Relaxed structures from a DFT study of an O vacancy near the interface of monoclinic ZrO2(001) on amorphous SiO2

They can include metastable forms and reference structures, such as a clean host or a free molecule. Learned potentials proposed many of the starting structures, and made any amorphous part.

A reaction's end (HO177Si39Zr50, charge +1), relaxed in r2SCAN:
267
Lattice="11.5549 0 0 0.1303 11.6515 0 0 0 26.6745" pbc="T T T"
O 0.561 4.116 0.041
O 10.607 1.849 0.09
O 2.921 8.707 0.087
O 8.039 8.919 0.094
O 3.493 11.414 0.061
O 1.205 6.801 0.21
O 6.224 4.189 0.298
O 2.814 2.293 0.496
O 9.767 5.346 0.54
O 0.619 9.386 0.494
O 7.522 0.278 0.605
Zr 5.754 11.488 0.649
O 5.507 7.068 0.759
Zr 3.578 6.824 0.975
Zr 10.105 9.082 0.971
Zr 0.814 2.255 1.223
Zr 7.845 4.528 1.216
Zr 9.211 0.792 1.385
Zr 4.785 3.211 1.378
Zr 2.454 10.184 1.54
Zr 0.163 5.63 1.579
Zr 6.896 8.049 1.651
O 1.224 0.321 1.783
O 8.401 2.719 1.814
O 3.68 4.926 1.772
O 5.944 9.815 1.894
O 10.77 7.426 2.026
O 5.531 1.471 2.372
O 10.225 10.789 2.411
O 7.825 6.219 2.455
O 0.938 3.815 2.55
O 3.337 8.447 2.58
O 8.714 8.736 2.724
O 10.925 1.762 2.751
O 6.37 4.051 2.832
O 1.752 6.327 2.823
O 3.921 11.06 2.78
O 3.567 2.868 3.236
O 10.427 5.163 3.239
O 8.201 0.562 3.28
O 1.272 9.82 3.275
O 5.947 7.644 3.495
Zr 0.239 0.01 3.668
Zr 7.224 2.321 3.699
Zr 2.674 4.655 3.719
Zr 9.602 7.037 3.72
Zr 4.908 9.434 3.756
Zr 4.032 1.069 4.025
Zr 1.814 8.011 4.131
Zr 8.766 10.399 4.091
Zr 10.966 3.392 4.154
Zr 6.395 5.743 4.161
O 1.979 0.788 4.435
O 8.956 3.046 4.543
O 4.389 5.419 4.511
O 6.746 10.102 4.494
O 11.351 7.609 4.601
O 5.923 1.337 5.06
O 1.327 3.671 5.126
O 8.294 5.988 5.122
O 10.648 10.645 5.069
O 3.693 8.323 5.182
O 11.269 1.483 5.368
O 6.688 3.818 5.417
O 2.115 6.127 5.447
O 9.06 8.463 5.396
O 4.447 10.816 5.374
O 3.641 2.096 5.929
O 1.4 9.074 5.941
O 8.373 11.442 5.939
O 10.597 4.457 5.97
O 6.023 6.682 6.067
Zr 1.631 1.76 6.309
Zr 6.366 11.067 6.321
Zr 8.574 4.103 6.373
Zr 3.986 6.418 6.408
Zr 10.969 8.71 6.366
Zr 10.003 0.433 6.727
Zr 5.379 2.786 6.734
Zr 0.797 5.111 6.799
Zr 7.776 7.426 6.786
Zr 3.163 9.74 6.761
O 2.195 11.55 7.079
O 9.11 2.289 7.216
O 4.455 4.596 7.2
O 6.828 9.233 7.162
O 11.451 6.933 7.281
O 6.29 1.085 7.71
O 10.989 10.392 7.684
O 1.679 3.406 7.752
O 8.644 5.74 7.779
O 4.059 8.044 7.808
O 0.139 1.309 7.995
O 7.111 3.666 8.037
O 4.864 10.625 7.977
O 2.498 5.973 8.09
O 9.46 8.284 8.074
O 8.887 0.087 8.561
O 4.333 2.47 8.591
O 2.047 9.386 8.556
O 11.212 4.734 8.652
O 6.707 7.115 8.715
Zr 1.148 11.223 8.912
Zr 8.011 1.912 8.961
Zr 3.372 4.263 9.028
Zr 5.732 8.908 8.992
Zr 10.342 6.601 9.087
Zr 4.8 0.629 9.322
Zr 0.192 2.925 9.399
Zr 7.131 5.28 9.428
Zr 9.456 9.93 9.383
Zr 2.543 7.623 9.49
O 2.79 0.284 9.693
O 7.485 9.6 9.826
O 5.152 4.958 9.939
O 9.742 2.413 10.007
O 0.565 7.126 9.976
O 11.365 10.191 10.242
O 6.702 0.862 10.344
O 2.044 3.214 10.353
O 9.002 5.494 10.395
O 4.467 7.826 10.457
O 0.523 0.977 10.603
O 7.38 3.382 10.601
O 5.205 10.333 10.585
O 2.888 5.647 10.711
O 9.799 7.967 10.803
O 4.435 1.651 11.141
O 2.118 8.897 11.178
O 9.059 11.115 11.233
O 11.361 3.947 11.295
Zr 2.395 1.254 11.547
Zr 9.323 3.837 11.524
O 6.779 6.218 11.621
Zr 4.779 6.003 11.717
Zr 7.116 10.543 11.702
Zr 0.142 8.236 11.781
Zr 10.916 11.471 11.844
Zr 6.264 2.207 11.886
Zr 3.864 9.565 11.96
Zr 1.604 4.641 12.117
O 2.957 11.245 12.387
Zr 8.491 7.129 12.507
O 7.633 8.884 12.517
O 5.169 3.86 12.664
O 1.508 6.885 12.655
O 11.086 9.822 12.778
O 2.641 2.927 12.892
O 8.189 2.771 12.953
O 7.201 0.595 13.072
O 9.412 5.027 13.145
O 4.028 7.803 13.075
O 5.447 10.592 13.165
O 0.514 0.667 13.287
O 10.6 7.115 13.301
O 3.365 5.458 13.372
Si 4.081 3.098 13.643
H 9.661 0.877 13.701
O 4.84 1.591 13.7
O 0.452 4.79 13.707
Si 2.765 6.946 13.678
Si 8.325 1.464 13.9
Si 10.665 5.612 14.027
Si 5.038 0.035 14.332
O 1.545 9.926 14.357
O 8.151 6.993 14.478
Si 0.764 11.382 14.601
O 3.861 3.505 15.146
O 2.31 7.5 15.132
O 3.866 11.164 15.085
O 10.841 11.059 15.216
O 6.081 0.197 15.548
O 8.048 1.75 15.464
O 10.469 5.373 15.614
Si 1.611 8.887 15.622
O 9.051 9.147 15.691
O 1.477 0.418 15.817
Si 8.31 7.705 15.908
O 11.636 8.706 16.1
Si 10.432 9.809 16.174
Si 6.761 1.368 16.426
Si 2.897 11.231 16.362
O 6.848 7.899 16.54
O 5.85 2.698 16.634
Si 4.487 3.592 16.622
O 2.475 9.697 16.744
O 4.695 5.168 16.884
O 9.13 6.91 17.083
Si 10.35 5.852 17.159
O 3.449 0.351 17.591
O 3.362 3.009 17.615
O 0.183 6.547 17.607
O 4.62 7.742 17.739
O 10.286 10.368 17.663
O 7.135 0.76 17.866
Si 6.126 8.358 17.896
Si 4.212 6.196 18.049
O 6.337 9.949 17.992
O 10.108 4.696 18.306
O 2.637 6.083 18.293
Si 3.032 1.671 18.45
O 1.466 1.568 18.791
Si 1.182 6.438 18.869
Si 7.018 11.133 18.862
Si 10.079 10.684 19.222
O 6.704 7.737 19.29
O 5.029 5.702 19.351
O 8.474 10.77 19.495
O 10.721 0.404 19.577
O 3.98 1.718 19.739
O 1.241 7.834 19.658
Si 10.803 4.41 19.78
O 0.622 5.27 19.838
Si 0.338 1.447 19.953
O 5.926 11.422 20.015
O 11.157 2.869 20.057
O 10.775 9.507 20.094
Si 6.202 6.465 20.152
O 7.445 5.482 20.398
O 1.785 10.228 20.531
Si 0.69 9.018 20.582
Si 4.797 0.787 20.771
O 9.854 4.85 21.016
O 1.123 0.993 21.319
O 3.638 0.019 21.64
O 5.815 1.746 21.568
Si 8.382 5.008 21.627
O 5.542 6.865 21.587
Si 2.17 11.334 21.673
O 5.279 4.246 22.073
O 0.57 8.539 22.128
O 7.788 3.582 22.191
Si 6.276 3.019 22.426
Si 5.097 5.745 22.669
O 8.356 6.17 22.783
O 1.72 10.682 23.11
O 3.597 5.869 23.193
Si 0.764 9.394 23.485
O 6.096 2.497 23.957
O 6.057 5.883 23.969
O 10.885 9.868 24.042
Si 7.47 6.627 24.077
O 7.237 8.207 24.308
O 10.243 0.686 24.381
O 1.726 4.713 24.408
O 11.353 2.992 24.462
O 8.386 10.488 24.542
O 3.566 1.443 24.631
Si 3.241 5.192 24.628
O 1.368 8.451 24.65
O 10.8 5.515 24.808
Si 4.839 2.445 24.949
Si 9.915 10.85 24.856
O 4.165 3.905 25.007
Si 0.346 4.376 25.105
Si 11.208 1.611 25.245
Si 7.385 9.473 25.325
O 8.229 6.059 25.406
O 1.152 1.061 25.704
O 3.473 6.228 25.795
Si 9.79 6.245 25.835
O 6.044 10.255 25.753
Si 2.785 1.091 26.011
O 10.24 7.757 26.065
Si 1.418 8.282 26.247
O 5.272 1.842 26.411
O 10.067 10.855 26.478

A reaction's end (HO177Si39Zr50, charge +1), relaxed in r2SCAN:
267
Lattice="11.5549 0 0 0.1303 11.6515 0 0 0 26.6745" pbc="T T T"
O 0.561 4.119 0.045
O 10.604 1.853 0.099
O 2.913 8.708 0.086
O 8.033 8.92 0.103
O 3.486 11.415 0.064
O 1.197 6.804 0.206
O 6.214 4.189 0.302
O 2.807 2.292 0.496
O 9.76 5.347 0.546
O 0.611 9.385 0.491
O 7.516 0.277 0.612
Zr 5.747 11.488 0.65
O 5.498 7.064 0.769
Zr 3.567 6.822 0.972
Zr 10.098 9.083 0.975
Zr 0.81 2.254 1.23
Zr 7.835 4.528 1.222
Zr 9.205 0.792 1.392
Zr 4.774 3.211 1.38
Zr 2.442 10.182 1.54
Zr 0.154 5.631 1.581
Zr 6.886 8.05 1.658
O 1.215 0.32 1.79
O 8.391 2.719 1.821
O 3.664 4.923 1.772
O 5.927 9.813 1.895
O 10.76 7.427 2.033
O 5.518 1.469 2.376
O 10.212 10.787 2.416
O 7.815 6.217 2.463
O 0.923 3.815 2.556
O 3.323 8.444 2.58
O 8.703 8.733 2.733
O 10.916 1.758 2.762
O 6.357 4.049 2.835
O 1.739 6.325 2.826
O 3.905 11.056 2.787
O 3.548 2.863 3.236
O 10.415 5.161 3.245
O 8.191 0.561 3.288
O 1.254 9.814 3.274
O 5.936 7.643 3.502
Zr 0.224 0.004 3.676
Zr 7.207 2.317 3.702
Zr 2.655 4.65 3.722
Zr 9.588 7.032 3.726
Zr 4.89 9.431 3.761
Zr 4.012 1.065 4.03
Zr 1.797 8.009 4.132
Zr 8.749 10.396 4.099
Zr 10.949 3.388 4.162
Zr 6.38 5.74 4.166
O 1.961 0.776 4.448
O 4.372 5.418 4.508
O 6.728 10.104 4.495
O 8.939 3.041 4.551
O 11.335 7.599 4.61
O 5.904 1.331 5.064
O 1.308 3.665 5.132
O 8.28 5.981 5.135
O 10.631 10.64 5.077
O 3.671 8.32 5.183
O 11.252 1.477 5.385
O 6.669 3.811 5.417
O 9.043 8.454 5.408
O 4.427 10.811 5.379
O 2.095 6.12 5.45
O 3.62 2.089 5.929
O 1.377 9.076 5.939
O 10.577 4.448 5.982
O 8.354 11.432 5.952
O 6.005 6.668 6.073
Zr 1.612 1.75 6.325
Zr 6.344 11.06 6.328
Zr 8.553 4.093 6.38
Zr 3.966 6.407 6.407
Zr 10.951 8.696 6.377
Zr 9.987 0.422 6.739
Zr 5.359 2.776 6.735
Zr 0.777 5.102 6.807
Zr 7.761 7.412 6.797
Zr 3.134 9.74 6.764
O 2.177 11.549 7.105
O 9.09 2.278 7.223
O 4.421 4.58 7.195
O 6.796 9.214 7.153
O 11.431 6.922 7.295
O 6.265 1.077 7.713
O 10.965 10.376 7.697
O 1.652 3.396 7.762
O 8.632 5.726 7.803
O 4.028 8.037 7.804
O 0.114 1.293 8.022
O 7.085 3.658 8.032
O 4.839 10.616 7.98
O 2.474 5.966 8.094
O 9.442 8.272 8.091
O 8.864 0.073 8.575
O 4.295 2.449 8.584
O 2.009 9.37 8.555
O 11.199 4.729 8.671
O 6.682 7.095 8.714
Zr 1.115 11.208 8.946
Zr 7.979 1.899 8.957
Zr 3.344 4.246 9.029
Zr 5.692 8.88 8.97
Zr 10.323 6.584 9.109
Zr 4.761 0.623 9.335
Zr 0.162 2.916 9.426
Zr 7.123 5.266 9.446
Zr 9.451 9.922 9.389
Zr 2.512 7.611 9.488
O 2.757 0.237 9.743
O 7.46 9.561 9.806
O 5.131 4.942 9.923
O 9.712 2.393 10.027
O 0.537 7.144 9.991
O 6.665 0.844 10.344
O 11.309 10.225 10.273
O 2.024 3.193 10.365
O 9.001 5.464 10.442
O 4.43 7.796 10.448
O 0.493 0.977 10.637
O 7.367 3.356 10.576
O 5.167 10.286 10.577
O 2.858 5.628 10.703
O 9.772 7.966 10.827
O 4.396 1.654 11.139
O 2.09 8.94 11.17
O 11.341 3.931 11.321
O 9.003 11.098 11.266
Zr 2.364 1.239 11.589
Zr 9.285 3.778 11.579
O 6.764 6.164 11.607
Zr 4.756 5.988 11.701
Zr 7.043 10.414 11.662
Zr 0.114 8.272 11.794
Zr 6.241 2.222 11.872
Zr 10.882 11.569 11.93
Zr 3.816 9.562 11.966
Zr 1.589 4.628 12.115
H 8.195 0.4 12.23
Zr 8.493 7.06 12.497
O 7.541 8.775 12.491
O 3.036 11.27 12.459
O 5.122 3.871 12.611
O 1.501 6.918 12.64
O 11.087 9.878 12.79
O 7.464 0.593 12.922
O 2.63 2.916 12.916
O 7.934 2.929 13.025
O 4.015 7.819 13.082
O 5.507 10.644 13.148
O 9.445 4.997 13.174
O 0.632 0.664 13.272
O 10.598 7.114 13.297
O 3.349 5.467 13.356
Si 4.085 3.1 13.627
O 4.891 1.601 13.684
O 0.486 4.814 13.729
Si 2.75 6.952 13.671
Si 8.685 1.677 13.845
Si 10.688 5.618 14.041
Si 5.078 0.051 14.336
O 1.6 9.917 14.351
O 8.182 6.983 14.477
Si 0.835 11.384 14.593
O 3.914 3.522 15.129
O 2.306 7.483 15.137
O 10.891 11.094 15.177
O 3.968 11.154 15.159
O 6.233 0.244 15.428
O 8.224 1.778 15.419
O 10.493 5.386 15.629
Si 1.634 8.882 15.624
O 9.08 9.17 15.643
O 1.548 0.404 15.817
Si 8.35 7.725 15.893
O 0.097 8.734 16.084
Si 10.454 9.846 16.132
Si 6.909 1.405 16.331
Si 2.947 11.212 16.399
O 5.965 2.721 16.543
O 6.891 7.911 16.535
Si 4.586 3.592 16.588
O 2.506 9.678 16.75
O 4.761 5.168 16.875
O 9.184 6.959 17.079
Si 10.386 5.882 17.168
O 3.481 2.978 17.583
O 0.231 6.563 17.604
O 10.301 10.417 17.615
O 3.464 0.321 17.651
O 4.662 7.744 17.725
O 7.207 0.769 17.784
Si 6.163 8.371 17.888
Si 4.259 6.195 18.035
O 6.376 9.964 17.97
O 10.132 4.735 18.321
O 2.682 6.077 18.285
Si 3.082 1.687 18.455
O 1.507 1.646 18.771
Si 7.067 11.17 18.807
Si 1.229 6.442 18.866
Si 10.119 10.713 19.182
O 5.071 5.706 19.341
O 6.73 7.756 19.291
O 10.781 0.421 19.541
O 8.516 10.807 19.463
O 1.291 7.837 19.659
O 4 1.755 19.764
Si 10.83 4.431 19.79
O 0.657 5.281 19.838
Si 0.383 1.477 19.933
O 10.818 9.521 20.033
O 5.971 11.481 19.952
O 11.178 2.886 20.061
Si 6.23 6.48 20.151
O 7.477 5.502 20.405
O 1.821 10.235 20.513
Si 0.721 9.031 20.559
Si 4.838 0.802 20.759
O 9.882 4.864 21.031
O 1.175 1.006 21.29
O 3.685 0.007 21.617
O 5.854 1.741 21.581
Si 8.406 5.022 21.637
O 5.553 6.867 21.583
Si 2.211 11.34 21.653
O 5.292 4.244 22.063
O 0.571 8.569 22.11
O 7.805 3.598 22.202
Si 6.295 3.026 22.431
Si 5.105 5.743 22.659
O 8.373 6.182 22.795
O 1.746 10.694 23.091
O 3.604 5.864 23.184
Si 0.777 9.415 23.471
O 6.099 2.51 23.965
O 6.063 5.877 23.962
O 10.903 9.896 24.036
Si 7.471 6.629 24.081
O 7.229 8.206 24.316
O 10.227 0.699 24.391
O 1.723 4.727 24.407
O 11.356 2.997 24.467
O 8.392 10.479 24.543
O 3.564 1.444 24.632
Si 3.241 5.197 24.622
O 1.368 8.464 24.641
O 10.794 5.516 24.815
Si 9.917 10.855 24.858
Si 4.837 2.449 24.95
O 4.157 3.906 25.008
Si 0.346 4.383 25.109
Si 11.203 1.617 25.251
Si 7.384 9.474 25.33
O 8.222 6.058 25.414
O 1.146 1.059 25.705
O 3.474 6.236 25.788
Si 9.783 6.245 25.84
O 6.044 10.26 25.753
Si 2.779 1.091 26.011
O 10.231 7.759 26.067
Si 1.412 8.285 26.239
O 5.267 1.843 26.413
O 10.065 10.857 26.482
